Relaxed structures: amorphous SiO2/HfO2 with an oxide layer of 50% Dy and 50% Te

Each slab has the added oxide between SiO2 below and HfO2 above. Learned potentials melted, quenched and relaxed it. DFT then relaxed only its middle, for up to 12 steps.

A slab (Dy4Hf24O110Si24Te4), relaxed in r2SCAN:
166
Lattice="10.5 0 0 0 10.5 0 0 0 30" pbc="T T F"
O 0.204 5.249 5.414
O 2.096 7.242 5.547
O 9.776 2.42 5.669
O 7.091 1.838 5.814
O 10 7.893 5.77
O 7.37 8.236 5.752
O 4.869 7.239 5.883
O 8.949 10.359 5.878
Si 0.604 6.722 6.035
Si 8.625 1.405 6.301
Si 10.411 3.842 6.251
O 4.255 3.054 6.419
Si 3.409 7.758 6.392
Si 8.78 8.806 6.351
O 3.461 9.398 6.417
Si 6.324 7.329 6.605
Si 5.748 2.313 6.702
O 1.421 3.504 6.834
O 7.015 5.874 6.794
O 5.224 0.851 7.223
O 9.135 4.276 7.164
Si 2.862 2.906 7.341
Si 3.783 0.12 7.448
O 2.651 1.291 7.41
O 6.499 3.457 7.574
Si 7.624 4.631 7.618
O 0.657 6.54 7.652
O 8.755 1.414 7.944
O 3.221 7.095 7.87
O 8.639 8.682 7.999
O 6.136 8.044 8.069
Si 1.826 6.92 8.693
O 3.176 3.6 8.799
O 3.758 9.966 8.909
Si 7.291 8.768 8.959
O 7.843 4.937 9.182
O 7.026 10.352 9.206
O 1.504 8.398 9.25
Si 8.257 0.965 9.387
O 1.972 5.807 9.795
Si 2.484 9.525 9.85
O 1.589 0.323 10.1
O 9.414 0.167 10.177
O 7.788 2.321 10.16
Si 2.787 4.462 10.152
O 7.51 8.049 10.404
Si 7.996 3.953 10.489
O 5.03 2.429 10.746
O 4.24 4.884 10.741
O 0.116 2.363 10.783
Si 0.254 0.794 10.868
O 3.095 8.901 11.201
O 9.344 4.302 11.279
O 1.893 3.877 11.355
Te 5.506 0.801 11.536
O 6.749 4.309 11.459
Si 5.201 3.891 11.56
Si 0.296 3.686 11.877
Si 7.864 7.9 11.987
O 9.278 7.198 12.302
O 0.337 0.259 12.408
O 3.799 0.616 12.393
Si 3.483 9.499 12.647
O 7.92 9.458 12.572
O 6.702 7.095 12.799
O 0.41 5.136 12.931
O 4.732 3.621 13.047
O 4.985 8.944 12.977
O 6.322 1.4 13.102
O 0.299 2.755 13.266
Si 9.982 6.353 13.531
O 4.134 6.437 13.605
Si 5.326 7.455 13.605
Si 0.089 1.232 13.699
O 2.54 9.18 13.832
O 8.94 1.161 14.024
O 0.667 7.121 14.344
Dy 2.312 5.498 14.434
Te 7.864 10.165 14.363
Hf 5.299 2.495 14.603
O 8.798 6 14.62
O 0.825 0.696 14.993
O 9.113 8.941 15.111
O 3.464 3.07 15.156
O 6.729 3.758 15.179
O 5.786 7.875 15.171
Dy 1.164 9.062 15.341
O 5.186 0.755 15.623
Te 8.511 3.886 15.787
O 1.135 4.008 15.786
Dy 7.742 7.318 16.156
O 2.589 6.441 16.35
Hf 4.993 9.433 16.404
Te 2.222 2.727 16.551
O 2.915 9.605 16.64
O 7.054 9.34 16.942
O 8.17 2.46 16.999
O 8.127 5.28 17.079
O 3.265 3.835 17.689
Hf 2.386 5.651 18.104
O 4.581 8.538 18.151
O 0.745 4.606 18.443
O 1.199 0.268 18.541
O 7.088 7.335 18.592
Hf 2.547 9.306 18.62
O 6.061 0.637 18.653
O 6.166 3.953 18.693
O 1.549 7.575 18.712
Hf 7.38 2.247 18.839
Hf 7.529 9.458 18.92
Hf 7.616 5.451 19.153
O 9.387 8.816 19.328
O 8.65 0.735 19.389
O 8.67 3.634 19.561
O 3.874 5.698 19.57
Hf 0.036 0.469 20.093
O 9.255 6.032 20.11
Dy 5.083 7.562 20.071
O 3.823 2.321 20.155
Hf 4.849 4.014 20.21
Hf 10.498 4.195 20.191
Hf 0.135 7.517 20.247
O 3.71 9.634 20.22
Hf 4.925 0.709 20.341
O 0.721 2.304 20.614
O 6.453 9.349 20.64
O 6.377 2.307 20.74
O 6.322 5.69 20.705
O 1.218 5.805 20.778
O 1.076 9.312 20.756
O 5.173 0.566 22.366
O 10.425 0.567 22.365
O 5.173 4.066 22.368
O 10.424 4.065 22.363
O 5.174 7.565 22.364
O 10.423 7.571 22.364
O 2.453 0.57 22.56
O 7.703 0.563 22.565
O 2.452 4.069 22.562
O 7.7 4.062 22.562
O 2.451 7.571 22.557
O 7.702 7.567 22.563
Hf 1.338 2.319 22.848
Hf 1.338 5.821 22.845
Hf 6.588 5.815 22.85
Hf 1.335 9.32 22.846
Hf 6.587 2.313 22.851
Hf 6.587 9.316 22.851
Hf 9.175 4.064 23.949
Hf 3.921 7.569 23.948
Hf 3.921 0.567 23.951
Hf 9.175 0.565 23.953
Hf 3.924 4.068 23.953
Hf 9.174 7.568 23.951
O 5.218 2.316 24.325
O 10.469 2.319 24.321
O 5.22 5.82 24.324
O 10.47 5.82 24.318
O 5.212 9.316 24.319
O 10.466 9.32 24.321
O 2.776 2.32 24.377
O 8.028 2.316 24.378
O 2.778 5.821 24.372
O 8.03 5.814 24.373
O 2.771 9.32 24.376
O 8.023 9.316 24.384

A slab (Dy4Hf24O110Si24Te4), relaxed in r2SCAN:
166
Lattice="10.5 0 0 0 10.5 0 0 0 30" pbc="T T F"
O 7.592 0.254 5.431
O 5.003 0.852 5.421
O 8.409 8.034 5.436
O 2.281 0.068 5.707
O 10.147 10.115 5.657
O 7.334 5.437 5.808
O 4.732 4.597 5.871
O 6.743 2.852 5.977
Si 8.635 9.6 5.958
Si 6.46 1.243 6.091
O 2.041 4.934 6.145
Si 3.574 0.929 6.22
O 3.147 2.494 6.174
O 9.927 5.965 6.241
Si 8.407 6.592 6.267
Si 6.264 4.363 6.426
Si 3.355 4.049 6.559
Si 0.918 10.482 6.606
Si 0.693 5.272 7.012
O 0.814 1.424 7.328
O 8.428 9.501 7.568
O 3.861 0.274 7.695
O 6.341 0.931 7.684
O 0.218 3.897 7.677
O 7.872 6.981 7.759
O 0.94 9.397 7.809
O 5.873 8.886 7.875
O 6.105 4.55 8.058
O 3.555 4.084 8.185
O 1.153 6.205 8.24
Si 7.405 8.448 8.263
Si 5.293 10.36 8.336
Si 0.314 2.493 8.418
O 9.287 2.164 8.811
Si 4.897 4.13 9.099
Si 0.65 9.46 9.412
O 1.179 2.674 9.801
Si 1.257 6.61 9.763
O 9.834 10.239 9.781
O 4.791 2.706 9.877
O 7.318 8.475 9.907
O 0.393 7.94 9.953
O 5.396 10.263 9.951
O 5.217 5.283 10.19
Si 8.639 2.469 10.273
O 2.771 6.782 10.3
O 1.915 10.003 10.318
O 7.091 2.065 10.47
O 8.798 4.077 10.602
O 0.568 5.455 10.612
Si 6.039 9.027 10.838
Si 5.661 2.3 11.194
O 4.794 8.075 11.206
Si 1.531 2.883 11.395
O 9.31 1.642 11.486
Si 9.934 4.814 11.493
Si 5.578 5.157 11.749
Si 3.563 7.14 11.66
Dy 9.018 9.933 11.69
O 2.763 3.75 11.824
Si 1.714 10.363 11.911
O 1.371 1.44 12.104
O 5.248 1.112 12.178
O 5.607 3.605 12.2
O 6.872 9.327 12.18
O 0.24 3.613 12.275
O 6.929 5.804 12.263
O 4.3 5.9 12.449
O 9.409 5.872 12.584
O 0.482 9.537 12.557
O 3.127 10.225 12.662
O 2.5 7.6 12.784
Si 4.14 0.779 13.372
Si 8.045 5.406 13.404
Hf 9.457 2.228 13.512
O 8.451 0.56 13.643
O 8.252 3.812 13.669
Dy 3.497 4.204 13.949
O 3.618 2.115 14.006
Te 1.285 7.545 14.282
Dy 6.852 9.735 14.363
O 4.853 10.428 14.54
O 7.836 6.334 14.671
O 5.217 5.135 15.05
O 5.696 7.979 15.04
O 0.081 1.921 15.056
O 2.174 6.094 15.17
O 2.026 8.883 15.268
O 2.739 3.613 15.948
O 8.312 9.156 15.94
Te 6.226 6.405 15.966
Dy 3.969 9.165 16.302
O 2.628 0.879 16.727
Hf 0.875 2.368 16.798
O 0.386 4.243 16.829
Te 9.797 9.484 16.947
O 0.023 7.726 16.964
Te 3.999 2.129 17.112
Hf 2.079 5.126 17.116
O 4.651 7.176 17.139
O 5.263 0.15 17.249
O 2.482 2.97 18.233
O 10.138 1.78 18.25
O 8.671 5.649 18.608
O 8.964 8.974 18.592
O 3.427 5.467 18.686
O 3.544 8.995 18.77
O 1.002 5.689 18.921
Hf 10.038 7.023 18.889
O 4.45 1.796 18.999
Hf 4.749 7.016 19.161
Hf 5.212 10.371 19.221
O 6.136 8.497 19.646
O 6.036 5.666 19.77
O 6.939 0.417 19.895
O 0.79 8.129 20.036
O 1.403 0.621 20.15
Hf 10.141 2.013 20.202
Hf 2.852 2.091 20.29
Hf 7.855 5.335 20.326
Hf 2.345 5.216 20.396
Hf 2.285 9.243 20.377
Hf 7.933 9.323 20.366
O 1.204 3.366 20.479
O 8.799 7.191 20.722
O 8.964 3.643 20.781
O 3.465 7.154 20.78
O 3.886 0.214 20.855
O 9.309 0.256 20.892
O 3.73 3.834 20.878
O 2.54 2.003 22.485
O 7.788 2.006 22.496
O 2.537 5.507 22.489
O 7.784 5.509 22.502
O 2.535 8.998 22.485
O 7.783 9.002 22.498
O 5.069 2.002 22.686
O 10.316 2.004 22.69
O 5.067 5.502 22.683
O 10.313 5.504 22.69
O 5.064 9 22.691
O 10.312 8.999 22.694
Hf 3.955 0.25 22.968
Hf 9.203 0.252 22.98
Hf 3.953 3.751 22.968
Hf 9.201 3.752 22.983
Hf 3.95 7.25 22.971
Hf 9.197 7.252 22.984
Hf 1.293 2 24.073
Hf 6.538 2.001 24.08
Hf 1.288 5.5 24.076
Hf 6.533 5.501 24.083
Hf 1.292 8.998 24.075
Hf 6.537 9 24.083
O 2.586 0.248 24.439
O 2.587 3.747 24.442
O 2.586 7.253 24.449
O 0.146 0.252 24.502
O 5.391 0.252 24.502
O 7.833 0.253 24.451
O 7.833 3.749 24.457
O 0.145 3.754 24.504
O 5.39 3.754 24.5
O 0.144 7.248 24.507
O 5.39 7.248 24.502
O 7.833 7.256 24.463

A slab (Dy4Hf24O110Si24Te4), relaxed in r2SCAN:
166
Lattice="10.5 0 0 0 10.5 0 0 0 30" pbc="T T F"
O 1.678 7.81 5.353
O 2.26 10.498 5.586
O 1.025 2.388 5.795
O 9.948 6.637 5.818
O 1.518 5.007 5.851
O 4.038 8.484 6.005
O 7.526 5.428 6.124
Si 1.042 6.544 6.135
Si 2.509 8.99 6.111
Si 2.102 1.363 6.461
O 3.497 2.172 6.451
O 5.747 3.474 6.526
O 9.637 4.157 6.544
O 5.216 6.1 6.486
O 5.687 0.768 6.611
Si 0.705 3.779 6.57
Si 9.001 5.64 6.673
Si 6.244 4.941 6.971
Si 4.938 7.596 7.013
Si 4.978 2.168 7.065
O 6.199 8.6 7.286
O 1.365 6.654 7.734
O 2.074 9.091 7.664
Si 6.011 10.142 7.752
O 1.629 1.094 8.009
O 0.963 3.523 8.173
O 8.922 6.267 8.164
O 7.383 0.137 8.42
O 4.189 7.248 8.382
O 9.574 1.588 8.469
O 6.573 4.87 8.579
O 4.911 2.234 8.708
Si 1.471 7.997 8.659
Si 0.591 2.062 8.813
O 4.709 10.22 8.778
O 10.448 8.305 9.086
Si 8.236 1.189 9.288
Si 6.054 3.394 9.379
O 7.417 2.552 9.49
Si 9.601 6.914 9.467
Si 3.919 7.334 9.978
O 2.34 7.703 9.975
O 10.467 5.816 10.223
O 0.62 2.211 10.42
Si 4.413 10.139 10.387
O 8.413 7.369 10.505
O 4.369 6.004 10.719
O 4.682 8.548 10.739
O 8.836 0.789 10.789
O 2.837 10.448 10.827
O 5.605 3.794 10.862
O 2.996 3.734 11.149
O 5.47 0.431 11.285
Dy 1.04 4.459 11.393
Si 10.062 1.565 11.536
Si 4.299 4.563 11.468
Si 8.583 7.078 12.074
O 9.614 2.982 12.245
O 2.108 6.159 12.246
Si 2.022 10.264 12.232
O 0.575 0.573 12.317
O 8.296 5.504 12.51
O 9.997 7.573 12.669
O 1.777 8.751 12.681
O 7.47 8.068 12.807
Dy 6.362 10.143 12.994
O 4.533 4.825 13.073
Si 9.159 4.291 13.264
O 3.036 0.345 13.364
O 0.121 4.923 13.488
Te 1.162 7.099 13.478
O 7.883 0.87 13.78
Te 6.211 6.896 14.06
O 5.192 8.495 14.105
O 8.357 3.68 14.495
Si 4.155 4.689 14.661
Si 3.132 0.503 14.959
O 4.772 0.84 15.122
O 2.663 4.443 15.118
O 5.149 3.494 15.171
O 2.153 1.742 15.309
O 4.754 6.13 15.3
Hf 8.318 1.838 15.373
O 7.114 7.602 15.603
O 10.468 8.256 15.769
O 2.807 9.689 15.861
O 10.164 1.99 16.139
Si 5.16 2.179 16.076
O 8.035 0.022 16.414
Te 1.307 3.085 16.361
Dy 4.666 8.36 16.411
Hf 8.669 8.628 16.56
O 6.666 2.023 16.654
O 4.059 2.086 17.219
O 2.899 7.331 17.182
Hf 1.333 8.573 17.156
O 8.978 7.009 17.853
O 10.016 9.597 17.935
O 1.57 2.131 18.068
O 5.354 7.261 18.144
O 5.143 9.91 18.127
Te 7.442 5.884 18.206
Hf 7.132 0.459 18.324
O 2.195 4.689 18.329
O 7.471 8.952 18.274
O 8.704 4.465 18.447
O 5.241 4.632 18.496
O 2.09 10.106 18.51
Hf 3.721 5.957 18.651
Hf 3.797 0.874 18.81
Hf 0.196 0.762 18.914
O 8.754 1.536 18.958
O 0.958 7.694 19.01
O 5.773 1.651 19.289
Dy 9.086 8.35 19.798
Hf 5.644 8.521 19.776
O 7.254 6.87 19.911
Hf 1.854 3.613 19.976
O 3.445 2.29 20.124
Hf 5.305 3.436 20.07
Hf 9.075 3.397 20.087
O 3.732 7.461 20.057
Hf 2.165 8.739 20.146
O 0.318 2.204 20.288
O 7.131 9.876 20.418
O 7.182 4.113 20.545
O 0.134 4.694 20.524
O 3.63 4.787 20.521
O 0.278 9.923 20.484
O 3.855 9.981 20.453
O 1.95 3.476 22.167
O 5.452 3.476 22.168
O 8.952 3.478 22.17
O 1.952 8.726 22.156
O 5.449 8.729 22.157
O 8.952 8.732 22.155
O 1.95 0.753 22.351
O 5.451 0.753 22.354
O 8.951 0.757 22.352
O 1.952 6 22.362
O 5.452 6.001 22.36
O 8.952 6.003 22.35
Hf 0.2 10.138 22.638
Hf 3.7 10.137 22.636
Hf 7.201 10.139 22.637
Hf 0.2 4.886 22.651
Hf 3.701 4.886 22.652
Hf 7.202 4.886 22.652
Hf 1.951 2.219 23.746
Hf 5.451 2.219 23.748
Hf 1.952 7.475 23.743
Hf 5.452 7.475 23.743
Hf 8.952 7.473 23.737
Hf 8.951 2.219 23.75
O 0.202 3.512 24.123
O 3.7 3.512 24.121
O 7.2 3.512 24.125
O 0.2 8.764 24.109
O 3.699 8.766 24.11
O 7.198 8.765 24.106
O 0.201 1.069 24.169
O 3.699 1.07 24.167
O 7.201 1.07 24.171
O 0.197 6.325 24.172
O 3.702 6.325 24.175
O 7.205 6.326 24.172

A slab (Dy4Hf24O110Si24Te4), relaxed in r2SCAN:
166
Lattice="10.5 0 0 0 10.5 0 0 0 30" pbc="T T F"
O 0.426 2.668 5.332
O 5.72 2.302 5.397
O 3.056 2.138 5.455
O 8.345 2.953 5.485
O 6.562 4.777 5.963
Si 6.883 3.196 6.093
Si 4.426 1.811 6.246
Si 9.728 3.36 6.193
Si 1.737 2.535 6.288
O 10.031 4.957 6.318
O 4.343 6.039 6.287
O 3.531 8.483 6.366
O 1.696 6.511 6.466
O 4.562 0.267 6.622
Si 3.181 6.99 6.868
Si 5.746 5.693 7.012
O 1.871 3.975 7.057
Si 0.891 5.282 7.158
O 1.403 1.349 7.364
O 6.633 6.939 7.5
Si 4.098 9.515 7.489
O 4.299 2.592 7.669
O 6.863 2.815 7.687
O 9.836 2.84 7.747
O 9.449 0.381 8.222
Si 0.095 1.511 8.32
O 5.412 4.876 8.373
O 5.341 8.984 8.378
Si 5.512 3.273 8.488
O 3.284 7.019 8.502
O 7.892 8.933 8.55
O 2.936 9.624 8.64
O 0.522 5.616 8.697
Si 6.588 8.017 8.704
Si 8.493 10.171 9.329
Si 2.77 8.294 9.511
O 7.219 0.594 9.675
O 1.19 8.039 9.675
O 0.559 1.731 9.837
O 5.705 2.728 10.011
Si 0.621 6.555 9.954
O 6.324 7.452 10.212
O 9.618 6.815 10.49
Si 6.29 1.38 10.743
O 9.216 9.535 10.665
O 1.773 5.838 10.829
O 3.373 8.823 10.95
O 4.941 0.525 11.127
Si 0.993 1.835 11.383
Si 9.307 8.102 11.451
O 2.205 0.736 11.597
O 1.559 3.31 11.726
Si 3.561 10.314 11.655
Si 6.428 7.229 11.825
O 7.361 1.582 11.951
Si 1.977 4.83 12.063
O 6.052 5.701 12.19
O 7.928 7.728 12.214
O 10.121 1.687 12.251
O 3.538 4.809 12.465
O 0.025 8.051 12.52
O 5.529 8.175 12.802
Si 8.658 1.506 12.963
Si 5.042 4.813 13.157
O 0.953 5.493 13.152
O 3.824 10.059 13.257
O 5.573 3.358 13.538
O 8.87 10.41 13.494
Si 0.319 6.926 13.676
Si 5.042 9.224 13.928
O 8.283 2.37 14.236
O 6.282 10.284 14.306
O 4.84 5.636 14.56
O 9.531 6.653 14.587
O 1.428 7.552 14.691
Te 8.055 9.618 14.988
Dy 6.359 2.221 15.234
O 4.608 8.604 15.347
Te 2.898 5.007 15.384
O 3.418 3.208 15.755
Te 7.186 5.63 15.768
Te 1.633 9.478 15.755
O 10.291 9.255 16.205
O 8.023 0.427 16.274
O 6.351 4.101 16.488
O 1.395 5.112 16.642
Dy 0.011 6.806 16.562
O 3.768 5.726 16.931
O 8.625 5.596 16.993
O 6.195 6.711 16.997
O 2.277 8.148 16.951
O 2.06 0.446 17.093
O 5.282 1.192 17.123
Hf 4.341 7.695 17.111
Hf 3.451 2.018 17.371
Dy 9.056 10.405 18.375
O 4.272 3.601 18.61
Hf 5.733 5.058 18.647
O 9.846 7.202 18.584
O 4.338 9.021 18.573
O 2.001 2.674 18.676
O 7.2 9.217 18.687
Dy 2.349 5.138 18.782
O 7.442 4.002 18.851
O 0.488 9.431 18.871
Hf 5.739 0.2 19.034
O 7.51 1.264 19.131
O 0.231 4.639 19.103
O 3.734 0.909 19.169
O 4.339 6.513 19.159
Hf 1.681 0.44 19.345
Hf 8.912 5.462 19.3
O 10.339 1.409 19.42
O 6.985 6.403 19.569
O 1.992 6.98 20.042
Hf 0.514 3.044 20.348
Hf 0.248 8.002 20.282
Hf 3.72 8.097 20.339
Hf 7.21 2.781 20.414
Hf 7.487 8.135 20.395
Hf 3.761 2.6 20.46
O 5.563 1.534 20.638
O 5.605 4.134 20.739
O 9.091 9.388 20.743
O 9.061 3.848 20.846
O 2.296 4.178 20.837
O 5.622 9.153 20.804
O 2.218 9.432 20.776
O 9.156 6.756 20.87
O 2.016 1.614 20.977
O 0.375 2.958 22.494
O 3.877 2.958 22.491
O 7.385 2.956 22.494
O 0.375 8.21 22.483
O 3.876 8.211 22.484
O 7.38 8.205 22.486
O 0.375 0.237 22.678
O 3.879 0.237 22.68
O 7.378 0.233 22.675
O 0.373 5.484 22.686
O 3.875 5.483 22.687
O 7.378 5.483 22.686
Hf 2.123 4.369 22.977
Hf 5.626 4.371 22.978
Hf 9.125 4.366 22.981
Hf 2.125 9.622 22.964
Hf 5.627 9.62 22.968
Hf 9.126 9.616 22.964
Hf 0.375 1.701 24.073
Hf 3.878 1.705 24.073
Hf 7.379 1.698 24.073
Hf 0.374 6.958 24.07
Hf 3.873 6.959 24.07
Hf 7.376 6.956 24.073
O 2.127 2.996 24.448
O 5.625 2.997 24.448
O 2.122 8.25 24.436
O 9.126 8.248 24.442
O 5.622 8.251 24.442
O 9.124 0.55 24.494
O 2.126 0.555 24.493
O 5.63 0.555 24.496
O 9.127 2.993 24.456
O 2.123 5.809 24.501
O 5.625 5.811 24.5
O 9.123 5.807 24.503

A slab (Dy4Hf24O110Si24Te4), relaxed in r2SCAN:
166
Lattice="10.5 0 0 0 10.5 0 0 0 30" pbc="T T F"
O 8.34 2.939 5.349
O 9.342 5.638 5.589
O 2.795 9.296 5.78
O 4.373 0.968 5.938
O 0.444 3.66 5.948
O 0.24 7.899 5.913
Si 9.357 4.074 6.035
O 2.63 5.498 6.054
O 7.881 7.636 6.31
O 5.598 9.187 6.36
O 5.832 3.13 6.478
Si 9.432 7.019 6.457
Si 4.148 9.952 6.485
O 2.979 3.093 6.554
O 5.072 6.774 6.647
Si 1.805 4.212 6.679
Si 1.552 8.604 6.652
Si 4.413 2.364 6.786
Si 7.42 2.819 6.758
Si 6.339 7.835 6.924
Si 3.541 6.37 7.102
O 8.438 3.956 7.434
O 2.469 7.542 7.517
O 0.802 9.751 7.516
O 7.462 1.465 7.691
O 9.897 6.681 7.997
O 1.189 4.68 8.136
O 3.784 10.035 8.078
O 4.423 2.023 8.374
O 3.766 5.393 8.377
O 6.7 7.83 8.502
O 9.77 1.144 8.742
Si 0.62 0.262 8.755
O 1.883 1.278 8.756
Si 3.447 0.871 8.939
Si 0.252 5.694 8.997
Si 8.202 1.289 9.146
O 1.133 6.746 9.8
Si 4.331 5.305 9.928
O 8.033 10.32 9.904
O 9.825 4.832 10.002
O 0.766 9.745 10.008
O 7.724 2.43 10.142
O 5.907 6.018 10.145
Si 6.527 7.542 10.074
O 4.743 3.858 10.358
O 3.733 0.571 10.496
O 7.978 7.869 10.767
O 3.328 6.09 10.993
O 5.478 8.368 11.01
Dy 6.734 3.982 11.203
Si 1.78 6.537 11.245
Si 8.302 9.429 11.225
Si 9.998 4.618 11.606
Si 0.861 9.418 11.57
O 1.565 7.989 11.949
O 10.116 3.012 11.968
O 0.917 5.371 12.001
O 9.762 9.515 12.015
Si 3.383 0.482 12.067
O 1.841 0.003 12.273
O 8.616 5.092 12.314
O 7.164 9.856 12.315
Si 5.737 9.084 12.461
O 3.66 1.883 12.797
O 4.426 9.951 12.757
O 5.598 3.797 13.016
Si 9.874 2.6 13.519
Si 4.643 2.753 13.727
O 5.912 8.069 13.75
O 8.39 1.926 13.896
O 0.483 1.663 14.171
O 10.233 6.915 14.197
O 10.073 4.031 14.348
O 5.555 1.846 14.746
O 3.524 3.59 14.658
Te 8.948 5.632 14.661
Te 3.802 5.478 14.862
O 7.525 10.048 15.183
Dy 9.778 0.029 15.298
O 7.375 4.067 15.365
Te 6.675 8.428 15.527
Te 7.282 2.264 15.55
O 2.1 5.51 15.639
O 1.584 9.567 15.778
Dy 1.128 3.281 15.948
Dy 0.859 7.41 16.011
O 5.088 8.907 16.341
O 4.797 5.446 16.382
O 9.855 5.504 16.401
O 2.359 1.609 16.463
O 9.724 1.86 16.468
O 9.654 8.731 16.513
Si 1.978 0.137 16.908
O 0.676 0.134 17.994
O 0.587 3.602 18.099
O 3.092 10.265 18.078
O 5.799 3.514 18.201
O 0.572 7.122 18.187
O 3.264 7.133 18.242
O 5.647 0.204 18.308
O 3.29 3.625 18.321
O 8.567 3.608 18.349
O 5.795 7.072 18.27
O 8.578 0.102 18.378
O 8.534 7.072 18.391
Hf 9.751 1.888 18.531
Hf 4.595 5.342 18.508
Hf 9.762 5.35 18.521
Hf 4.66 8.764 18.473
Hf 9.696 8.794 18.542
Hf 4.636 1.933 18.66
Hf 7.124 0.116 19.817
Hf 1.895 3.617 19.762
Hf 7.163 3.61 19.812
Hf 1.945 7.1 19.771
Hf 7.131 7.076 19.83
Hf 1.892 0.038 19.863
O 0.775 1.812 19.941
O 0.761 5.339 19.946
O 5.993 5.306 20.013
O 0.736 8.889 19.965
O 6.013 8.859 19.993
O 5.987 1.896 20.14
O 3.3 1.738 20.191
O 8.512 1.855 20.248
O 3.285 5.381 20.218
O 3.307 8.873 20.23
O 8.531 5.329 20.255
O 8.492 8.845 20.267
O 2.132 0.094 21.928
O 7.383 0.094 21.918
O 2.132 3.593 21.927
O 7.384 3.593 21.917
O 2.134 7.092 21.928
O 7.385 7.092 21.917
O 4.658 0.088 22.122
O 9.91 0.088 22.119
O 4.658 3.588 22.122
O 9.911 3.59 22.117
O 4.659 7.087 22.121
O 9.912 7.09 22.115
Hf 3.545 1.839 22.414
Hf 8.798 1.839 22.402
Hf 3.545 5.338 22.414
Hf 8.797 5.339 22.402
Hf 3.547 8.838 22.413
Hf 8.798 8.838 22.402
Hf 0.881 0.087 23.51
Hf 6.135 0.087 23.504
Hf 0.88 3.588 23.51
Hf 6.135 3.587 23.504
Hf 0.88 7.088 23.509
Hf 6.134 7.087 23.503
O 2.175 1.842 23.887
O 4.988 1.837 23.935
O 7.428 1.841 23.874
O 10.234 1.838 23.93
O 2.175 5.339 23.886
O 4.987 5.338 23.935
O 7.427 5.34 23.872
O 10.233 5.34 23.931
O 2.175 8.841 23.884
O 4.987 8.837 23.935
O 7.427 8.84 23.872
O 10.233 8.837 23.932
